Relaxed structures from a DFT study of these cases:
- methoxo(methyl)bis(methylcyclopentadienyl)hafnium adsorbed on a full inhibitor layer of ethanol (bound by EtOH → C2H5O* + ½ H2; 5.7 per nm²) on bare Ru(0001)
- the reaction Hf(MeCp)2Me(OMe) → C14H19HfO* + H* (by C-H scission; Hf(MeCp)2Me(OMe) = methoxo(methyl)bis(methylcyclopentadienyl)hafnium) at a full inhibitor layer of ethanol (bound by EtOH → C2H5O* + ½ H2; 5.7 per nm²) on bare Ru(0001)
- the reaction [C2H5O]* + Hf(MeCp)2Me(OMe) → Me* + [C2H5O]Hf(MeCp)2(OMe) (Hf(MeCp)2Me(OMe) = methoxo(methyl)bis(methylcyclopentadienyl)hafnium) at a full inhibitor layer of ethanol (bound by EtOH → C2H5O* + ½ H2; 5.7 per nm²) on bare Ru(0001)
- the reaction Hf(MeCp)2Me(OMe) → Hf(MeCp)2(OMe)* + Me* (Hf(MeCp)2Me(OMe) = methoxo(methyl)bis(methylcyclopentadienyl)hafnium) at a full inhibitor layer of ethanol (bound by EtOH → C2H5O* + ½ H2; 5.7 per nm²) on bare Ru(0001)
- methoxo(methyl)bis(methylcyclopentadienyl)hafnium adsorbed on a full inhibitor layer of ethanol (bound by EtOH → C2H5O* + ½ H2; 5.7 per nm²), less one molecule per cell, on bare Ru(0001)
- the reaction Hf(MeCp)2Me(OMe) → C14H19HfO* + H* (by C-H scission; Hf(MeCp)2Me(OMe) = methoxo(methyl)bis(methylcyclopentadienyl)hafnium) at a full inhibitor layer of ethanol (bound by EtOH → C2H5O* + ½ H2; 5.7 per nm²), less one molecule per cell, on bare Ru(0001)
- the reaction [C2H5O]* + Hf(MeCp)2Me(OMe) → Me* + [C2H5O]Hf(MeCp)2(OMe) (Hf(MeCp)2Me(OMe) = methoxo(methyl)bis(methylcyclopentadienyl)hafnium) at a full inhibitor layer of ethanol (bound by EtOH → C2H5O* + ½ H2; 5.7 per nm²), less one molecule per cell, on bare Ru(0001)

They can include metastable forms and reference structures, such as a clean host or a free molecule. Learned potentials proposed many of the starting structures, and made any amorphous part.

A slab (C30H60HfO9Ru100), relaxed in r2SCAN+rVV10 with the first 50 atoms held:
200
Lattice="13.485 0 0 -6.7425 11.6784 0 0 0 30" pbc="T T F"
Ru 0 1.557 6
Ru 2.697 1.557 6
Ru 5.394 1.557 6
Ru 8.091 1.557 6
Ru 10.788 1.557 6
Ru -1.349 3.893 6
Ru 1.348 3.893 6
Ru 4.045 3.893 6
Ru 6.742 3.893 6
Ru 9.439 3.893 6
Ru -2.697 6.229 6
Ru 0 6.229 6
Ru 2.697 6.229 6
Ru 5.394 6.229 6
Ru 8.091 6.229 6
Ru -4.046 8.564 6
Ru -1.349 8.564 6
Ru 1.348 8.564 6
Ru 4.045 8.564 6
Ru 6.742 8.564 6
Ru -5.394 10.9 6
Ru -2.697 10.9 6
Ru 0 10.9 6
Ru 2.697 10.9 6
Ru 5.394 10.9 6
Ru 1.348 0.779 8.126
Ru 4.045 0.779 8.126
Ru 6.742 0.779 8.126
Ru 9.439 0.779 8.126
Ru 12.136 0.779 8.126
Ru 0 3.114 8.126
Ru 2.697 3.114 8.126
Ru 5.394 3.114 8.126
Ru 8.091 3.114 8.126
Ru 10.788 3.114 8.126
Ru -1.349 5.45 8.126
Ru 1.348 5.45 8.126
Ru 4.045 5.45 8.126
Ru 6.742 5.45 8.126
Ru 9.439 5.45 8.126
Ru -2.697 7.786 8.126
Ru 0 7.786 8.126
Ru 2.697 7.786 8.126
Ru 5.394 7.786 8.126
Ru 8.091 7.786 8.126
Ru -4.046 10.121 8.126
Ru -1.349 10.121 8.126
Ru 1.348 10.121 8.126
Ru 4.045 10.121 8.126
Ru 6.742 10.121 8.126
Ru 10.78 1.543 10.249
Ru 8.09 1.553 10.245
Ru -1.349 3.901 10.237
Ru 6.734 3.884 10.22
Ru 0.003 6.223 10.225
Ru -4.061 8.561 10.24
Ru -1.335 8.571 10.243
Ru -2.695 10.908 10.238
Ru -0.006 10.906 10.248
Ru 0.017 1.543 10.254
Ru 2.686 1.547 10.262
Ru 5.388 1.553 10.26
Ru 1.363 3.893 10.278
Ru 4.055 3.888 10.258
Ru 9.432 3.896 10.254
Ru -2.707 6.218 10.278
Ru 2.703 6.222 10.267
Ru 5.392 6.224 10.265
Ru 8.096 6.228 10.256
Ru 1.349 8.558 10.252
Ru 4.048 8.574 10.25
Ru 6.748 8.565 10.253
Ru -5.4 10.91 10.283
Ru 2.715 10.899 10.25
Ru 5.39 10.893 10.28
Ru 4.074 0.809 12.292
Ru 6.789 0.759 12.329
Ru 9.364 0.766 12.327
Ru 12.119 0.802 12.307
Ru -0.046 3.095 12.287
Ru 2.737 3.122 12.306
Ru 5.41 3.123 12.342
Ru 8.083 3.115 12.284
Ru 10.824 3.085 12.275
Ru -1.311 5.469 12.292
Ru 1.358 5.456 12.336
Ru 4.023 5.457 12.302
Ru 6.734 5.459 12.33
Ru 0.019 7.748 12.3
Ru 5.4 7.737 12.292
Ru -2.712 7.834 12.279
Ru 2.739 7.762 12.289
Ru 8.056 7.774 12.294
Ru -4.016 10.094 12.302
Ru -1.38 10.103 12.301
Ru 1.337 10.082 12.27
Ru 6.765 10.085 12.304
Ru 1.364 0.782 12.382
Ru 9.458 5.45 12.361
Ru 4.064 10.086 12.356
O -1.378 2.486 13.866
O -0.045 6.264 13.852
O -2.679 9.413 13.869
C 6.779 3.877 13.958
O 8.03 0.648 14.072
H 7.723 3.37 14.301
O 9.573 5.307 14.343
O 4.077 9.937 14.332
H 1.625 10.24 14.282
O 1.463 1.016 14.355
H 6.866 4.924 14.353
H 3.508 2.927 14.488
H 5.948 3.429 14.541
H 6.138 9.746 14.469
H 5.218 8.257 14.728
H -3.093 7.133 14.834
C 1.188 11.131 14.829
C 5.187 9.356 14.923
H 13.132 0.303 15.031
H 8.639 7.053 14.957
H 0.133 10.905 15.008
H -1.71 11.607 15.023
H -1.802 4.051 15.118
C 9.567 6.461 15.126
H -3.472 11.669 15.102
C -1.561 2.984 15.195
H 1.28 3.534 15.233
H 0.489 8.505 15.189
H -5.738 10.862 15.182
C 0.723 0.249 15.267
H 9.893 2.3 15.308
H 2.302 4.975 15.291
C -0.158 6.467 15.263
C -2.651 9.686 15.267
H -1.204 6.713 15.475
H 1.798 7.358 15.493
C -2.589 11.173 15.512
C 3.354 3.134 15.581
H -0.611 2.867 15.725
C 2.125 3.997 15.748
C 0.751 7.583 15.714
H -1.78 9.17 15.694
H -3.558 9.257 15.712
H 0.081 5.524 15.76
C 10.818 2.235 15.887
H 3.012 11.294 15.933
H 11.082 1.182 15.99
H 3.208 2.147 16.034
H 6.717 6.325 16.037
H 4.05 6.491 16.015
O 4.496 3.757 16.074
C 1.949 11.214 16.131
C 5.216 9.626 16.415
H 6.097 1.515 16.477
H 7.991 3.397 16.611
C 9.697 6.097 16.595
H 5.219 10.702 16.596
H -2.526 11.381 16.582
H 8.348 0.396 16.709
C 0.958 0.706 16.701
H 1.777 10.304 16.712
H 0.74 1.768 16.822
H 1.889 4.13 16.808
H -2.85 5.565 16.773
H 0.646 7.747 16.79
H 10.638 2.65 16.883
H 8.876 5.445 16.897
C 6.081 6.375 16.91
C 4.668 6.491 16.902
H 4.334 9.197 16.892
H 6.102 9.182 16.873
H 1.994 0.541 17
H -3.807 6.995 17.22
H 0.316 0.142 17.382
C 6.403 2.03 17.376
C 7.39 3.047 17.438
Hf 5.205 4.211 17.855
H 2.116 6.117 18.081
C 4.212 6.553 18.233
C 6.503 6.377 18.258
H 3.897 0.974 18.46
H 7.522 6.327 18.603
H 2.488 7.758 18.613
C 5.856 1.851 18.662
C 2.801 6.712 18.687
C 7.465 3.49 18.779
O 3.618 3.765 18.859
H -1.578 11.522 18.941
C 4.803 0.869 19.061
C 5.352 6.456 19.075
H 8.14 4.236 19.165
H 2.144 2.456 19.419
C 6.505 2.773 19.527
H 2.689 6.405 19.728
C 2.688 3.334 19.792
H 1.952 4.119 20.005
H 4.522 1.002 20.105
H 5.333 6.459 20.156
H 6.297 2.89 20.581
H 3.169 3.055 20.739

A slab (C15H38O7Ru100), relaxed in r2SCAN+rVV10 with the first 50 atoms held:
160
Lattice="13.485 0 0 -6.7425 11.6784 0 0 0 30" pbc="T T F"
Ru 0 1.557 6
Ru 2.697 1.557 6
Ru 5.394 1.557 6
Ru 8.091 1.557 6
Ru 10.788 1.557 6
Ru -1.349 3.893 6
Ru 1.348 3.893 6
Ru 4.045 3.893 6
Ru 6.742 3.893 6
Ru 9.439 3.893 6
Ru -2.697 6.229 6
Ru 0 6.229 6
Ru 2.697 6.229 6
Ru 5.394 6.229 6
Ru 8.091 6.229 6
Ru -4.046 8.564 6
Ru -1.349 8.564 6
Ru 1.348 8.564 6
Ru 4.045 8.564 6
Ru 6.742 8.564 6
Ru -5.394 10.9 6
Ru -2.697 10.9 6
Ru 0 10.9 6
Ru 2.697 10.9 6
Ru 5.394 10.9 6
Ru 1.348 0.779 8.126
Ru 4.045 0.779 8.126
Ru 6.742 0.779 8.126
Ru 9.439 0.779 8.126
Ru 12.136 0.779 8.126
Ru 0 3.114 8.126
Ru 2.697 3.114 8.126
Ru 5.394 3.114 8.126
Ru 8.091 3.114 8.126
Ru 10.788 3.114 8.126
Ru -1.349 5.45 8.126
Ru 1.348 5.45 8.126
Ru 4.045 5.45 8.126
Ru 6.742 5.45 8.126
Ru 9.439 5.45 8.126
Ru -2.697 7.786 8.126
Ru 0 7.786 8.126
Ru 2.697 7.786 8.126
Ru 5.394 7.786 8.126
Ru 8.091 7.786 8.126
Ru -4.046 10.121 8.126
Ru -1.349 10.121 8.126
Ru 1.348 10.121 8.126
Ru 4.045 10.121 8.126
Ru 6.742 10.121 8.126
Ru 0.014 1.543 10.247
Ru 10.778 1.54 10.249
Ru 8.089 1.555 10.247
Ru -1.354 3.901 10.237
Ru 6.735 3.887 10.225
Ru -0.002 6.222 10.221
Ru -4.061 8.562 10.241
Ru -1.333 8.57 10.246
Ru -2.695 10.905 10.233
Ru -0.004 10.906 10.246
Ru 2.689 1.55 10.257
Ru 5.388 1.552 10.264
Ru 1.363 3.892 10.265
Ru 4.049 3.885 10.257
Ru 9.433 3.892 10.261
Ru -2.708 6.218 10.279
Ru 2.702 6.221 10.262
Ru 5.393 6.223 10.264
Ru 8.096 6.224 10.258
Ru 1.349 8.555 10.255
Ru 4.048 8.575 10.252
Ru 6.747 8.562 10.268
Ru -5.397 10.91 10.27
Ru 2.718 10.898 10.256
Ru 5.389 10.89 10.28
Ru 4.058 0.815 12.294
Ru 6.791 0.758 12.323
Ru 9.364 0.761 12.332
Ru 12.112 0.803 12.302
Ru -0.037 3.086 12.282
Ru 2.721 3.125 12.296
Ru 5.39 3.116 12.349
Ru 8.068 3.122 12.296
Ru 10.824 3.089 12.284
Ru 1.356 5.444 12.335
Ru 4.007 5.436 12.298
Ru 6.723 5.436 12.322
Ru -1.322 5.459 12.294
Ru 0.019 7.746 12.305
Ru 5.387 7.748 12.309
Ru -2.699 7.834 12.274
Ru 2.724 7.76 12.28
Ru 8.066 7.769 12.309
Ru -4.008 10.101 12.297
Ru -1.378 10.102 12.298
Ru 1.336 10.079 12.268
Ru 6.775 10.099 12.29
Ru 1.361 0.775 12.372
Ru 9.452 5.454 12.362
Ru 4.077 10.078 12.374
O -1.347 2.439 13.841
O -0.017 6.217 13.828
O -2.676 9.479 13.884
C 6.737 3.865 13.999
O 8.036 0.627 14.064
H 4.987 7.906 14.34
H 1.65 10.226 14.302
O 1.331 0.848 14.355
H 7.666 3.369 14.378
H 6.769 4.902 14.41
O 9.423 5.482 14.354
H 8.428 7.322 14.406
O 4.073 9.79 14.356
H 5.881 3.355 14.493
H 6.021 9.278 14.829
H -5.665 10.53 14.813
C 1.187 11.112 14.828
H 6.332 11.496 14.788
H 5.081 0.08 14.895
C 4.986 8.907 14.901
C 9.18 6.686 14.988
H -3.395 7.305 15.03
H 0.13 10.878 14.981
H 3.316 0.147 15.06
C -6.083 11.528 15.07
C -1.398 2.82 15.219
H -1.683 3.878 15.256
C 0.008 6.273 15.257
H 2.057 6.891 15.344
H 0.897 8.229 15.341
C -2.589 9.843 15.262
C -2.519 11.343 15.437
H 10.1 2.062 15.484
H -0.385 2.702 15.621
H 0.192 5.258 15.622
H -0.987 6.591 15.59
C 1.085 7.221 15.722
H -1.698 9.35 15.675
H -3.471 9.438 15.772
H 11.382 0.919 15.911
C 11.085 1.968 15.949
H 2.977 11.301 15.997
C 1.905 11.224 16.153
H 7.653 5.944 16.325
C 4.655 8.582 16.347
C 8.605 6.476 16.378
H 3.659 8.146 16.427
H -2.406 11.599 16.495
C 0.774 0.06 16.572
H 8.284 0.423 16.693
H 1.123 7.254 16.813
H 5.385 7.879 16.755
H 1.708 10.332 16.754
H 1.818 0.058 16.886
H 0.331 1.013 16.866
H 8.443 7.436 16.876
H 4.678 9.498 16.942
H 11.01 2.275 16.995
H 9.296 5.88 16.978
H 6.992 10.937 17.1

A molecule (C15H22HfO2), relaxed in r2SCAN+rVV10:
40
C15H22HfO2
C 1.181 0.14 -3.774
C -0.079 -0.212 -3.005
O 0.204 -0.466 -1.664
H 0.957 0.324 -4.827
H 1.905 -0.674 -3.709
H 1.644 1.038 -3.357
H -0.813 0.604 -3.096
H -0.544 -1.105 -3.443
Hf 0.204 0.108 0.193
C -0.357 2.241 1.382
C -1.608 1.781 0.907
C -2.767 1.365 1.75
C -1.557 1.814 -0.505
C -0.3 2.341 -0.9
C 0.441 2.61 0.262
H -0.078 2.335 2.421
H -3.522 0.852 1.157
H -3.238 2.24 2.204
H -2.457 0.693 2.551
H -2.348 1.495 -1.169
H 0.038 2.485 -1.915
H 1.442 3.012 0.299
C 1.559 -0.604 2.238
C 1.595 -1.725 1.365
C 1.004 -3.066 1.634
C 2.299 -1.33 0.21
C 2.71 0.018 0.363
C 2.268 0.457 1.632
H 1.071 -0.578 3.202
H 0.011 -2.969 2.073
H 1.633 -3.634 2.325
H 0.911 -3.645 0.714
H 2.451 -1.941 -0.666
H 3.267 0.599 -0.357
H 2.427 1.436 2.056
C -2.346 -1.619 0.271
O -1.179 -1.127 0.861
H -2.843 -0.875 -0.369
H -3.061 -1.928 1.042
H -2.123 -2.491 -0.357
